Relaxed point defects in Tm2CO (C2/c)

Each is one defect in a periodic cell, named by the atoms that it adds and removes. Nearby atoms may have rearranged, and its site needn't be the most stable one. Unless it was free, the lattice is the bulk crystal's, which may come from another functional.

One Tm vacancy (C16O16Tm31), relaxed in r2SCAN:
63
Lattice="6.8246 6.8515 -4.8696 -13.6491 0 9.7393 13.6759 0 0.0062" pbc="T T T"
C 5.984 6.011 -3.667
O 16.202 5.962 -3.668
O 9.401 6.001 -3.637
C 12.808 5.998 -3.58
Tm 2.652 6.122 -1.403
Tm 6.01 2.571 -1.263
O 4.246 4.296 -1.263
Tm 5.99 6.003 -1.261
Tm 2.567 2.524 -1.212
Tm 9.349 2.549 -1.182
Tm 12.817 2.547 -1.164
C 7.682 4.292 -1.218
O 11.149 4.292 -1.159
Tm 9.375 6.006 -1.161
Tm 12.769 6.042 -1.176
C 14.639 4.349 -0.836
C 1.554 4.87 0.257
C 2.296 5.649 1.058
Tm 0.76 0.863 1.19
Tm 7.668 0.874 1.158
Tm 11.113 0.88 1.223
O -0.96 2.414 1.218
C 9.389 2.546 1.227
O 5.95 2.582 1.209
Tm 4.317 4.267 1.243
Tm 7.746 4.283 1.179
O 5.902 5.963 1.235
C 9.369 6.017 1.238
O -1.009 6.153 1.231
Tm 4.3 0.778 1.271
Tm 11.126 4.3 1.273
O 0.858 0.904 3.631
C 4.249 0.867 3.64
Tm -4.242 2.593 3.613
C 4.242 4.286 3.578
Tm 2.483 5.906 3.646
Tm -4.277 5.992 3.627
C -2.56 0.847 3.699
O 7.702 0.831 3.666
Tm -0.864 2.596 3.679
Tm 2.586 2.581 3.701
Tm 5.957 2.567 3.687
C -2.546 4.295 3.67
O 7.693 4.284 3.657
Tm -0.847 5.97 3.665
Tm 5.979 5.988 3.689
O 0.914 4.255 3.932
Tm -6.077 0.822 6.112
Tm -2.537 0.904 6.056
Tm 4.262 0.858 6.064
O -4.251 2.517 6.096
C -7.679 2.562 6.074
O 2.554 2.597 6.148
Tm -5.993 4.283 6.129
Tm -2.53 4.282 6.076
Tm 0.791 4.276 6.144
Tm 4.357 4.281 6.054
Tm 0.856 0.852 6.164
C -0.862 2.549 6.164
C -5.955 0.806 8.488
O -2.55 0.847 8.501
O -9.406 0.875 8.543
C 0.898 0.915 8.569

One O vacancy (C16O15Tm32, charge +2), relaxed in r2SCAN:
63
Lattice="0.0268 0 9.7454 -6.8246 -6.8515 4.8696 6.8246 -6.8515 -4.8696" pbc="T T T"
C 5.974 -7.675 -3.659
Tm 5.975 -7.705 -1.27
Tm 2.604 -4.288 -1.298
Tm 2.519 -11.14 -1.15
Tm 2.567 -7.717 -1.178
C 4.275 -6.004 -1.235
C 2.534 -11.156 1.228
Tm 0.952 -9.328 1.191
O -0.85 -7.681 1.212
C 2.564 -7.707 1.199
Tm 4.266 -5.998 1.178
C -0.85 -4.289 1.212
O 2.571 -4.276 1.206
Tm 4.265 -9.418 1.275
Tm 0.858 -5.974 1.251
Tm 0.827 -2.597 1.261
C -2.532 -9.398 3.634
Tm -4.272 -7.718 3.599
Tm 2.57 -7.703 3.614
O -2.559 -5.969 3.647
C 0.872 -6 3.649
O 4.276 -5.997 3.624
Tm -0.822 -4.284 3.591
C 0.874 -2.546 3.647
O 0.85 -9.428 3.66
C 4.278 -9.395 3.651
Tm -0.842 -7.701 3.676
Tm 5.997 -7.701 3.698
Tm 2.552 -4.288 3.698
O -2.555 -2.572 3.651
Tm -0.859 -11.13 3.779
Tm -2.528 -9.396 6.024
Tm 0.839 -5.979 6.041
Tm 0.884 -2.566 6.022
C -0.836 -11.165 6.085
O 2.579 -11.126 6.091
Tm 0.851 -9.394 6.144
O -4.248 -7.722 6.079
C -0.84 -7.688 6.084
O 2.572 -7.721 6.091
Tm -5.855 -6.124 6.055
Tm 4.18 -6.121 6.115
Tm -2.512 -5.976 6.126
O -0.838 -4.27 6.084
C 2.615 -4.303 6.071
O -0.836 -0.872 6.084
Tm -0.817 -11.13 8.389
O -2.523 -9.428 8.509
C 0.86 -9.399 8.535
Tm -0.832 -7.702 8.489
O -5.946 -5.993 8.537
C -2.545 -6.001 8.52
O 0.887 -5.967 8.518
Tm -4.228 -4.289 8.47
O 0.885 -2.576 8.517
Tm -4.247 -7.703 8.551
Tm -0.855 -4.283 8.577
Tm -2.534 -5.972 10.918
Tm -2.503 -2.599 10.904
Tm -2.627 -9.33 10.975
C -4.238 -7.708 10.967
Tm -5.944 -6.002 10.99
C -5.946 -6.002 13.402

One C vacancy (C15O16Tm32, charge +2), loosely relaxed in r2SCAN:
63
Lattice="0.0268 0 9.7454 -6.8246 -6.8515 4.8696 6.8246 -6.8515 -4.8696" pbc="T T T"
Tm 5.978 -7.703 -1.27
Tm 2.6 -4.288 -1.275
Tm 2.525 -11.138 -1.166
Tm 2.554 -7.7 -1.166
C 4.272 -6.027 -1.219
Tm 0.842 -12.828 1.176
O -0.847 -11.127 1.215
Tm 0.889 -9.427 1.166
O -0.845 -7.666 1.216
C 2.551 -7.679 1.232
Tm 4.29 -5.996 1.172
O 2.53 -4.27 1.197
C -0.849 -0.896 1.212
Tm 4.223 -9.406 1.259
Tm 0.918 -6.047 1.265
Tm 0.89 -2.49 1.273
C -2.555 -9.395 3.65
Tm -4.256 -7.701 3.596
Tm 2.571 -7.708 3.619
O -2.539 -5.962 3.64
C 0.844 -5.981 3.628
O -2.532 -2.606 3.648
C 0.847 -2.578 3.629
Tm -0.875 -11.136 3.707
O 0.872 -9.428 3.662
Tm -0.842 -7.708 3.689
O 4.284 -5.997 3.654
Tm -0.794 -4.28 3.711
Tm 2.55 -4.285 3.694
Tm -2.499 -9.431 6.033
Tm 4.26 -9.343 6.038
Tm 0.929 -2.553 6.05
Tm 0.858 -12.851 6.138
C -0.835 -11.15 6.087
Tm 0.825 -9.428 6.144
O -4.278 -7.721 6.122
C -0.835 -7.682 6.087
O 2.609 -7.721 6.054
Tm -2.56 -6.021 6.125
Tm 0.886 -6.023 6.057
Tm 4.312 -5.975 6.132
C -4.257 -4.3 6.095
O -0.832 -4.269 6.088
C 2.588 -4.299 6.079
O -0.834 -0.864 6.085
Tm -0.797 -11.141 8.466
O -2.536 -9.427 8.518
C 0.884 -9.399 8.529
Tm -0.831 -7.71 8.483
O -5.95 -5.995 8.52
O 0.877 -5.962 8.536
Tm -4.221 -4.286 8.478
Tm -0.879 -4.278 8.467
C -2.517 -2.578 8.548
O 0.866 -2.606 8.528
Tm -4.245 -7.708 8.558
C -2.511 -5.984 8.553
Tm -0.826 -0.85 8.569
C -4.22 -7.678 10.943
Tm -2.589 -6.044 10.916
Tm -2.56 -9.425 11.013
O -4.193 -4.271 10.976
C -5.942 -6.026 13.396

One C vacancy (C15O16Tm32, charge +3, atomic moments summing to 0.7 μB), loosely relaxed in r2SCAN:
63
Lattice="0.0268 0 9.7454 -6.8246 -6.8515 4.8696 6.8246 -6.8515 -4.8696" pbc="T T T"
Tm 5.975 -7.708 -1.265
Tm 2.605 -4.287 -1.267
Tm 2.52 -11.138 -1.169
Tm 2.56 -7.702 -1.175
C 4.277 -6.03 -1.223
Tm 0.84 -12.812 1.177
O -0.847 -11.132 1.217
Tm 0.88 -9.435 1.161
O -0.847 -7.657 1.218
C 2.547 -7.674 1.234
Tm 0.943 -6.078 1.25
Tm 4.303 -6.005 1.167
O 2.514 -4.274 1.197
C -0.848 -0.911 1.216
Tm 4.211 -9.4 1.253
Tm 0.928 -2.453 1.27
C -2.556 -9.394 3.647
Tm -4.258 -7.703 3.607
Tm 2.569 -7.705 3.614
C 0.828 -5.973 3.614
O -2.53 -5.948 3.619
O -2.533 -2.619 3.639
C 0.846 -2.583 3.62
Tm -0.869 -11.136 3.712
O 0.877 -9.426 3.658
Tm -0.843 -7.709 3.688
O 4.284 -6.002 3.651
Tm 2.552 -4.288 3.694
Tm -0.787 -4.277 3.782
Tm -2.491 -9.431 6.033
Tm 4.223 -9.303 6.035
O 2.61 -7.723 6.049
Tm 0.942 -2.549 6.049
Tm 0.85 -12.856 6.14
C -0.835 -11.147 6.09
Tm 0.819 -9.43 6.137
O -4.281 -7.723 6.13
C -0.835 -7.672 6.089
Tm -2.577 -6.035 6.124
Tm 0.904 -6.035 6.051
Tm 4.313 -5.959 6.13
C -4.257 -4.296 6.096
O -0.834 -4.257 6.089
C 2.589 -4.296 6.084
O -0.832 -0.868 6.091
Tm -0.884 -4.278 8.397
Tm -0.802 -11.136 8.469
O -2.546 -9.426 8.515
C 0.886 -9.394 8.525
Tm -0.832 -7.71 8.489
O -5.95 -6.001 8.521
Tm -4.225 -4.288 8.487
O 0.865 -2.62 8.533
Tm -4.24 -7.703 8.565
C -2.499 -5.973 8.561
O 0.864 -5.948 8.553
C -2.515 -2.585 8.554
Tm -0.822 -0.858 8.574
C -4.218 -7.673 10.943
Tm -2.614 -6.076 10.924
Tm -2.551 -9.434 11.01
O -4.179 -4.273 10.983
C -5.947 -6.03 13.4

One Tm vacancy (C16O16Tm31, charge -3), relaxed in r2SCAN:
63
Lattice="0.0268 0 9.7454 -6.8246 -6.8515 4.8696 6.8246 -6.8515 -4.8696" pbc="T T T"
C 5.863 -7.8 -3.642
Tm 6.022 -7.644 -1.318
Tm 2.606 -4.298 -1.28
O 4.277 -9.409 -1.207
Tm 2.597 -7.741 -1.173
C 4.283 -5.994 -1.233
O -1.018 -10.967 1.158
Tm 0.898 -9.509 1.162
O -0.872 -7.694 1.225
C 2.569 -7.665 1.212
O 5.981 -7.696 1.192
Tm 4.3 -6.023 1.164
C -0.861 -4.33 1.217
O 2.582 -4.292 1.221
Tm 0.857 -5.998 1.26
Tm 0.816 -2.471 1.275
C -2.545 -9.406 3.646
O 0.858 -9.44 3.625
Tm -4.306 -7.694 3.649
Tm 2.58 -7.705 3.596
Tm -0.817 -4.251 3.591
C 0.859 -2.56 3.647
Tm -0.849 -11.14 3.685
C 4.289 -9.4 3.65
Tm -0.854 -7.701 3.701
O -2.589 -6.003 3.688
C 0.864 -6.01 3.657
O 4.309 -5.985 3.678
Tm 2.543 -4.26 3.709
Tm 6.024 -7.671 3.778
Tm -4.343 -4.366 3.773
Tm -2.51 -9.458 6.035
Tm 4.287 -9.403 6.028
Tm 0.869 -5.999 6.044
Tm 0.909 -2.553 6.038
Tm 0.864 -12.851 6.121
C -0.847 -11.141 6.059
O 2.586 -11.122 6.08
O -4.105 -7.879 6.094
O 2.532 -7.75 6.087
C -0.825 -7.691 6.099
Tm -2.654 -6.065 6.135
Tm 4.405 -5.927 6.133
C 2.557 -4.298 6.091
C -4.14 -4.181 6.093
O -0.792 -4.247 6.093
Tm -2.546 -2.576 6.133
Tm 0.838 -9.436 6.162
Tm -4.253 -4.311 8.402
Tm -0.754 -11.182 8.524
O -2.537 -9.439 8.51
C 0.877 -9.413 8.536
Tm -0.855 -7.726 8.475
Tm -4.308 -7.647 8.545
C -2.558 -6.012 8.521
O 0.876 -5.977 8.526
Tm -0.887 -4.279 8.575
O 0.88 -2.549 8.562
O -5.94 -6.003 8.708
C -4.247 -7.708 10.946
Tm -2.567 -5.969 10.913
Tm -2.578 -9.372 11.023
C -5.944 -6.012 13.261

One interstitial O atom (C16O17Tm32, charge -2), loosely relaxed in r2SCAN:
65
Lattice="0.0268 0 9.7454 -6.8246 -6.8515 4.8696 6.8246 -6.8515 -4.8696" pbc="T T T"
Tm 5.994 -7.684 -1.276
Tm 2.578 -4.28 -1.256
Tm 2.535 -11.137 -1.176
Tm 2.574 -7.692 -1.185
C 4.274 -6.026 -1.216
O -0.942 -11.435 0.976
O -0.862 -7.391 0.978
Tm 0.823 -12.836 1.137
Tm 0.938 -9.397 1.145
C 2.585 -7.687 1.219
Tm 4.277 -5.992 1.173
C -0.84 -4.251 1.215
C -0.845 -0.882 1.214
Tm 4.256 -9.416 1.269
Tm 0.855 -5.993 1.258
O 2.571 -4.309 1.279
Tm 0.837 -2.554 1.273
O -0.714 -9.42 2.411
Tm -4.279 -7.711 3.593
Tm 2.576 -7.727 3.632
O -2.557 -5.987 3.638
O 4.268 -6.009 3.626
Tm -0.808 -4.291 3.591
O 0.827 -12.821 3.659
Tm -0.876 -11.103 3.695
Tm -0.892 -7.726 3.684
C 0.847 -6.014 3.654
Tm 2.539 -4.304 3.719
O -2.554 -2.586 3.653
C 0.872 -2.556 3.661
C -2.815 -9.408 3.829
O 1.215 -9.441 3.967
Tm 0.854 -5.999 6.046
Tm 0.923 -2.567 6.03
C -0.841 -11.153 6.082
Tm -2.545 -9.428 6.055
Tm 0.838 -9.41 6.148
C -0.847 -7.689 6.075
O 2.581 -7.705 6.127
Tm -2.569 -6.02 6.149
Tm 4.278 -6.019 6.121
C -4.26 -4.295 6.08
O -0.836 -4.271 6.079
C 2.574 -4.313 6.102
O -0.832 -0.866 6.079
O -4.278 -7.673 6.163
Tm -0.792 -11.158 8.476
C 0.873 -9.406 8.532
Tm -0.816 -7.691 8.491
C -2.556 -6 8.492
O 0.87 -5.99 8.509
Tm -4.197 -4.268 8.481
C -2.495 -2.554 8.507
O 0.809 -2.582 8.483
Tm -0.815 -0.87 8.546
O -2.575 -9.418 8.583
Tm -4.23 -7.72 8.572
Tm -0.867 -4.268 8.562
Tm -2.52 -5.99 10.881
Tm -2.473 -2.567 10.909
Tm -2.512 -9.447 11.044
C -4.234 -7.683 10.966
Tm -5.928 -5.982 11
O -4.222 -4.29 11.004
C -5.952 -6.012 13.381

One interstitial C atom (C17O16Tm32, charge +2), loosely relaxed in r2SCAN:
65
Lattice="0.0268 0 9.7454 -6.8246 -6.8515 4.8696 6.8246 -6.8515 -4.8696" pbc="T T T"
C 5.991 -7.674 -3.626
Tm 2.614 -7.776 -1.152
C 4.284 -6.053 -1.163
Tm 2.41 -4.553 -0.91
O -0.8 -11.129 1.171
Tm 0.941 -9.442 1.168
C 2.594 -7.676 1.231
O -0.773 -7.644 1.239
Tm 4.341 -6.066 1.223
C -0.814 -4.274 1.228
Tm 0.837 -6.057 1.322
O 2.62 -4.25 1.327
Tm 0.818 -2.552 1.269
C -3.379 -10.284 2.434
C -2.686 -9.586 3.384
O 0.863 -12.839 3.641
O 0.858 -9.454 3.639
Tm -4.266 -7.7 3.564
Tm 2.614 -7.696 3.627
O -2.534 -6.071 3.647
Tm -0.777 -4.274 3.629
Tm 2.549 -4.255 3.627
Tm -0.832 -0.857 3.617
Tm -0.847 -11.204 3.683
Tm -0.782 -7.677 3.683
C 0.896 -6.006 3.713
O 4.312 -6.003 3.687
Tm -4.264 -4.296 3.697
O -2.536 -2.592 3.662
C 0.906 -2.587 3.705
C -0.83 -11.117 6.034
C -0.822 -7.704 6.031
Tm -5.938 -6.003 6.026
Tm -2.479 -9.454 6.115
Tm 0.855 -9.432 6.119
O -4.222 -7.704 6.058
O 2.615 -7.634 6.094
Tm -2.539 -6.012 6.114
Tm 0.859 -6.036 6.061
C -4.22 -4.297 6.077
O -0.767 -4.25 6.108
Tm 0.93 -2.509 6.055
O -0.777 -0.87 6.104
Tm 4.341 -6.012 6.181
Tm -2.547 -2.597 6.153
C 2.774 -4.121 6.357
O -2.544 -9.464 8.415
Tm -0.76 -7.649 8.422
Tm -0.739 -11.156 8.47
C 0.893 -9.43 8.519
Tm -4.267 -7.642 8.521
O 0.849 -6.06 8.506
C -2.517 -6.033 8.511
Tm -4.197 -4.263 8.462
C -2.526 -2.561 8.537
Tm -0.865 -4.271 8.577
O 0.893 -2.586 8.57
Tm -0.812 -0.859 8.589
Tm -2.335 -9.152 10.65
C -4.202 -7.65 10.907
Tm -2.536 -5.923 10.894
Tm -2.486 -2.566 10.917
Tm -5.92 -5.995 10.998
O -4.211 -4.256 10.954
C -5.913 -6.038 13.37

One interstitial C atom (C17O16Tm32, charge +4), loosely relaxed in r2SCAN:
65
Lattice="0.0268 0 9.7454 -6.8246 -6.8515 4.8696 6.8246 -6.8515 -4.8696" pbc="T T T"
Tm 2.571 -4.309 -1.326
Tm 2.558 -11.085 -1.159
O 4.281 -9.387 -1.212
Tm 2.593 -7.708 -1.177
C 4.269 -5.94 -1.234
O -0.816 -11.156 1.231
Tm 0.937 -9.364 1.167
O -0.799 -7.695 1.175
C 2.598 -7.684 1.207
Tm 0.871 -5.991 1.243
Tm 4.259 -5.963 1.163
C -0.851 -4.299 1.245
O 2.608 -4.242 1.181
C -0.808 -0.819 1.206
Tm 0.776 -12.744 1.284
Tm 4.267 -9.388 1.284
Tm 0.802 -2.581 1.292
C -2.727 -9.194 3.368
O 0.809 -9.396 3.634
Tm 2.591 -7.697 3.593
C 0.852 -5.997 3.638
O 4.297 -5.979 3.615
Tm -0.823 -4.279 3.622
Tm 2.511 -4.331 3.642
O 0.858 -12.804 3.685
Tm -0.824 -11.178 3.698
C 4.291 -9.393 3.661
Tm 5.983 -7.696 3.699
Tm -0.797 -7.649 3.676
O -2.576 -5.944 3.727
C 0.874 -2.514 3.717
Tm -0.851 -0.88 3.652
Tm -4.431 -7.457 4.055
C -0.828 -11.125 6.022
C -0.845 -7.703 6.046
Tm 0.892 -6.008 6.038
C 2.651 -4.301 6.018
Tm 0.861 -12.837 6.133
Tm -2.48 -9.407 6.1
Tm 0.856 -9.395 6.113
O 2.596 -7.711 6.096
Tm 4.264 -6.089 6.131
C -4.242 -4.317 6.089
O -0.783 -4.265 6.121
Tm 0.912 -2.632 6.054
O -0.751 -0.852 6.084
O -4.238 -7.737 6.228
Tm -2.477 -5.91 6.17
C 0.876 -12.807 8.443
Tm -0.735 -11.176 8.405
O -2.583 -9.396 8.406
C 0.86 -9.392 8.528
Tm -4.232 -7.707 8.48
Tm -0.771 -7.645 8.471
O 0.902 -5.945 8.476
Tm -4.192 -4.273 8.503
C -2.566 -6.026 8.596
Tm -0.842 -4.239 8.603
O 0.88 -2.555 8.597
Tm -2.347 -9.707 10.605
Tm -2.461 -5.97 10.95
Tm -2.512 -2.579 10.918
O -4.217 -4.29 10.957
C -4.064 -7.851 11.231
C -3.372 -8.513 12.16

One interstitial C atom (C17O16Tm32, charge -2), loosely relaxed in r2SCAN:
65
Lattice="0.0268 0 9.7454 -6.8246 -6.8515 4.8696 6.8246 -6.8515 -4.8696" pbc="T T T"
C 5.935 -7.616 -3.651
Tm 5.961 -7.72 -1.276
Tm 2.582 -4.309 -1.251
Tm 2.554 -11.137 -1.171
O 4.235 -9.363 -1.153
C 4.27 -5.99 -1.209
Tm 2.585 -7.726 -1.149
C -0.391 -4.694 1.125
O -0.843 -11.107 1.218
Tm 0.907 -9.473 1.162
O -0.815 -7.817 1.234
C 2.672 -7.779 1.214
Tm 4.305 -6.014 1.185
Tm 1.018 -6.213 1.283
O 2.709 -4.312 1.26
C -1.375 -3.858 1.287
Tm 0.759 -2.57 1.264
C -2.568 -9.406 3.647
Tm -4.262 -7.712 3.599
Tm 2.586 -7.719 3.615
O -2.536 -5.991 3.634
C 0.885 -6.046 3.644
Tm -0.79 -4.302 3.585
C 0.851 -2.566 3.634
O 0.86 -12.84 3.652
Tm -0.879 -11.153 3.716
O 0.855 -9.444 3.654
C 4.257 -9.371 3.655
Tm -0.826 -7.713 3.706
Tm 5.979 -7.704 3.715
O 4.304 -5.959 3.653
Tm 2.528 -4.296 3.683
O 2.428 -11.112 6.05
Tm -2.525 -9.438 6.038
Tm -5.963 -6.016 6.045
Tm 0.928 -2.552 6.029
C -0.836 -11.141 6.095
Tm 0.799 -9.428 6.133
Tm 4.097 -9.179 6.059
O -4.277 -7.741 6.104
C -0.864 -7.703 6.092
O 2.488 -7.593 6.062
Tm -2.539 -6.004 6.143
Tm 0.878 -5.992 6.05
Tm 4.301 -5.935 6.133
C -4.243 -4.332 6.084
O -0.836 -4.3 6.091
C 2.567 -4.279 6.095
Tm -2.549 -2.593 6.144
O -0.816 -0.885 6.094
O 0.938 -6.049 8.435
Tm -0.791 -11.145 8.469
O -2.534 -9.424 8.522
C 0.893 -9.407 8.524
Tm -0.803 -7.687 8.484
C -2.525 -6.006 8.54
Tm -4.198 -4.277 8.497
Tm -4.238 -7.719 8.565
Tm -0.89 -4.277 8.593
O 0.849 -2.558 8.552
Tm -2.483 -5.997 10.908
Tm -2.552 -9.412 11.023
C -4.243 -7.686 10.957
Tm -5.919 -5.978 11.004
C -5.933 -6.005 13.394

One interstitial C atom (C17O16Tm32, charge +3, atomic moments summing to 0.8 μB), loosely relaxed in r2SCAN:
65
Lattice="0.0268 0 9.7454 -6.8246 -6.8515 4.8696 6.8246 -6.8515 -4.8696" pbc="T T T"
C 5.993 -7.671 -3.62
Tm 2.62 -7.794 -1.156
C 4.277 -6.048 -1.161
Tm 2.425 -4.592 -0.886
O -0.797 -11.142 1.168
Tm 0.941 -9.449 1.165
C 2.595 -7.681 1.232
Tm 4.346 -6.077 1.229
C -0.807 -4.288 1.223
O -0.783 -7.655 1.263
Tm 0.825 -6.067 1.336
O 2.621 -4.245 1.324
Tm 0.822 -2.547 1.27
C -3.383 -10.282 2.434
C -2.694 -9.6 3.382
O 0.862 -12.843 3.638
O 0.839 -9.449 3.634
Tm -4.272 -7.689 3.562
Tm 2.615 -7.696 3.631
O -2.541 -6.059 3.646
Tm -0.781 -4.266 3.631
Tm 2.549 -4.265 3.623
Tm -0.831 -0.869 3.623
Tm -0.845 -11.215 3.688
C 4.292 -9.409 3.663
Tm -0.776 -7.681 3.689
C 0.895 -6.003 3.714
O 4.29 -5.977 3.698
Tm -4.267 -4.305 3.704
O -2.538 -2.599 3.657
C 0.901 -2.579 3.705
C -0.825 -11.126 6.039
O -4.205 -7.731 6.043
C -0.822 -7.706 6.03
Tm -5.944 -5.988 6.02
Tm -2.479 -9.444 6.122
Tm 0.856 -9.44 6.111
O 2.622 -7.649 6.097
Tm -2.536 -6.008 6.112
Tm 0.854 -6.032 6.056
C -4.215 -4.3 6.08
O -0.752 -4.257 6.109
Tm 0.929 -2.493 6.055
O -0.778 -0.865 6.106
Tm 4.349 -6.02 6.181
Tm -2.543 -2.592 6.15
C 2.778 -4.109 6.36
O -2.545 -9.467 8.421
Tm -0.75 -7.642 8.408
Tm -0.742 -11.16 8.474
C 0.886 -9.418 8.52
Tm -4.27 -7.632 8.513
O 0.862 -6.053 8.48
C -2.517 -6.028 8.511
Tm -4.201 -4.267 8.463
Tm -0.864 -4.259 8.577
O 0.885 -2.572 8.575
Tm -0.802 -0.875 8.593
Tm -2.346 -9.115 10.629
C -4.195 -7.655 10.904
Tm -2.541 -5.908 10.9
Tm -2.481 -2.554 10.909
Tm -5.917 -5.983 10.992
O -4.207 -4.253 10.956
C -5.916 -6.041 13.363

One interstitial Tm atom (C16O16Tm33, charge +3), loosely relaxed in r2SCAN:
65
Lattice="0.0268 0 9.7454 -6.8246 -6.8515 4.8696 6.8246 -6.8515 -4.8696" pbc="T T T"
C 5.939 -7.667 -3.654
Tm 2.527 -11.016 -1.16
O 4.24 -9.429 -1.245
Tm 2.602 -7.797 -1.162
C 4.309 -6.067 -1.185
Tm 2.662 -4.7 -1.003
Tm 0.804 -12.772 1.24
O -0.853 -11.117 1.22
Tm 0.933 -9.406 1.187
O -0.826 -7.754 1.218
C 2.575 -7.702 1.229
C -0.857 -4.326 1.2
Tm 0.834 -2.568 1.219
Tm 4.226 -9.423 1.301
Tm 4.361 -6.093 1.255
Tm 0.852 -6.043 1.306
O 2.571 -4.32 1.26
Tm -0.837 -4.325 3.516
Tm -0.837 -0.847 3.534
O 0.842 -12.844 3.639
Tm 2.594 -7.717 3.637
O -2.474 -5.873 3.599
C 0.843 -2.561 3.569
Tm -0.869 -11.149 3.749
C -2.59 -9.379 3.685
O 0.837 -9.438 3.658
C 4.232 -9.411 3.653
Tm -0.785 -7.736 3.722
C 0.864 -6.01 3.67
O 4.256 -5.951 3.676
Tm 2.545 -4.315 3.684
Tm -4.042 -7.184 4.034
Tm 0.591 -2.608 5.692
O -0.883 -4.262 6.049
C -0.833 -11.163 6.09
Tm -2.486 -9.431 6.066
Tm 0.84 -9.431 6.138
C -0.844 -7.687 6.089
O 2.58 -7.686 6.096
Tm 0.897 -6.019 6.051
Tm 4.287 -6.014 6.126
C -4.26 -4.34 6.062
O -0.862 -0.895 6.063
O -4.256 -7.715 6.166
C 2.542 -4.246 6.165
Tm -2.453 -5.91 6.252
Tm 2.343 -2.468 7.495
Tm -0.775 -11.159 8.449
O -2.531 -9.456 8.543
C 0.874 -9.4 8.532
Tm -4.239 -7.688 8.539
Tm -0.78 -7.678 8.472
O 0.896 -6.055 8.541
C -2.54 -6.019 8.538
Tm -4.209 -4.279 8.518
Tm -0.856 -4.287 8.615
Tm -0.788 -0.876 8.601
O 0.62 -2.602 8.709
Tm -2.316 -9.417 10.823
C -4.238 -7.689 10.916
Tm -2.529 -5.994 10.906
Tm -2.491 -2.566 10.898
Tm -5.9 -6.021 11.044
O -4.25 -4.293 10.96
C -5.937 -6.009 13.417

O in place of one C atom (C15O17Tm32, charge +2), loosely relaxed in r2SCAN:
64
Lattice="0.0268 0 9.7454 -6.8246 -6.8515 4.8696 6.8246 -6.8515 -4.8696" pbc="T T T"
Tm 5.976 -7.703 -1.263
Tm 2.602 -4.288 -1.278
Tm 2.523 -11.14 -1.168
Tm 2.569 -7.712 -1.176
C 4.273 -6.025 -1.221
Tm 0.849 -12.835 1.165
O -0.85 -11.133 1.211
Tm 0.891 -9.429 1.162
C 2.553 -7.679 1.227
O -0.849 -7.647 1.213
Tm 4.286 -6.003 1.171
O -0.853 -4.271 1.214
O 2.51 -4.282 1.191
C -0.85 -0.894 1.212
Tm 4.233 -9.42 1.263
Tm 0.906 -6.04 1.262
Tm 0.853 -2.516 1.278
C -2.555 -9.393 3.647
Tm -4.268 -7.707 3.602
Tm 2.572 -7.708 3.611
O -2.527 -5.954 3.604
C 0.839 -5.982 3.626
Tm -0.788 -4.285 3.627
O -2.537 -2.615 3.626
C 0.842 -2.581 3.625
Tm -0.878 -11.135 3.704
O 0.875 -9.429 3.658
Tm -0.841 -7.712 3.69
Tm 5.997 -7.696 3.693
O 4.282 -6 3.652
Tm 2.551 -4.287 3.695
Tm -2.508 -9.424 6.032
Tm 4.299 -9.372 6.03
Tm 0.876 -6.008 6.044
Tm 0.915 -2.566 6.038
C -0.838 -11.152 6.083
Tm 0.83 -9.422 6.144
O -4.287 -7.744 6.106
C -0.839 -7.681 6.084
O 2.611 -7.745 6.072
Tm -2.552 -6.004 6.131
Tm 4.302 -5.984 6.137
C -4.255 -4.302 6.093
O -0.838 -4.272 6.086
C 2.581 -4.301 6.077
O -0.838 -0.876 6.085
Tm -0.798 -11.137 8.462
O -2.549 -9.428 8.519
C 0.882 -9.397 8.529
Tm -0.833 -7.716 8.478
O -5.957 -5.999 8.516
Tm -4.23 -4.289 8.471
Tm -0.887 -4.285 8.547
C -2.517 -2.58 8.549
O 0.862 -2.618 8.548
Tm -4.249 -7.711 8.561
C -2.513 -5.986 8.552
O 0.857 -5.952 8.566
C -4.228 -7.68 10.946
Tm -2.578 -6.038 10.916
Tm -2.565 -9.427 11.012
Tm -5.963 -6.005 11.003
O -4.184 -4.282 10.976
C -5.945 -6.021 13.394

O in place of one Tm atom (C16O17Tm31, charge +1), loosely relaxed in r2SCAN:
64
Lattice="0.0268 0 9.7454 -6.8246 -6.8515 4.8696 6.8246 -6.8515 -4.8696" pbc="T T T"
Tm 2.585 -7.715 -1.176
C 4.287 -6.004 -1.21
Tm 2.601 -4.318 -1.247
Tm 2.559 -11.095 -1.079
O 0.65 -12.632 -0.189
Tm 0.877 -9.46 1.192
O -0.858 -7.707 1.234
C 2.567 -7.696 1.236
O 5.988 -7.704 1.216
Tm 4.292 -6.03 1.19
C -0.827 -4.317 1.238
C -0.938 -0.983 1.21
O -1.046 -10.919 1.271
Tm 0.863 -5.998 1.288
O 2.596 -4.304 1.252
Tm 0.845 -2.525 1.278
Tm -0.84 -11.166 3.63
Tm 2.572 -7.711 3.631
Tm -0.796 -4.27 3.628
O -2.588 -2.604 3.636
Tm -0.793 -0.809 3.574
O 0.857 -9.462 3.655
C -2.573 -9.407 3.687
Tm -4.205 -7.769 3.707
Tm -0.818 -7.722 3.729
O -2.619 -6.016 3.724
C 0.864 -6.023 3.675
O 4.336 -6.006 3.721
Tm 2.525 -4.285 3.73
C 0.868 -2.547 3.68
Tm 4.287 -9.422 6.048
Tm -2.508 -9.446 6.083
O -4.093 -7.885 6.137
O 2.553 -7.767 6.121
C -0.816 -7.712 6.112
Tm -2.599 -6.053 6.145
Tm 0.876 -5.996 6.066
Tm 4.381 -5.932 6.134
O -0.801 -4.28 6.114
C 2.567 -4.303 6.109
C -4.14 -4.174 6.075
Tm -2.527 -2.563 6.145
Tm 0.899 -2.575 6.069
C -0.809 -11.176 6.164
Tm 0.864 -9.415 6.19
C 0.86 -12.845 8.301
Tm -4.234 -4.3 8.442
O -2.525 -9.434 8.543
Tm -4.3 -7.662 8.499
Tm -0.831 -7.697 8.517
C -2.557 -6.013 8.546
O 0.882 -6.002 8.54
C -2.523 -2.553 8.519
Tm -0.848 -11.056 8.573
C 0.873 -9.445 8.563
Tm -0.868 -4.302 8.594
O 0.882 -2.531 8.579
Tm -0.866 -0.909 8.634
O -5.964 -6.004 8.703
Tm -5.949 -6.002 10.905
Tm -2.554 -5.964 10.948
O -4.231 -4.293 10.938
Tm -2.586 -9.376 11.017
C -4.274 -7.678 11.074
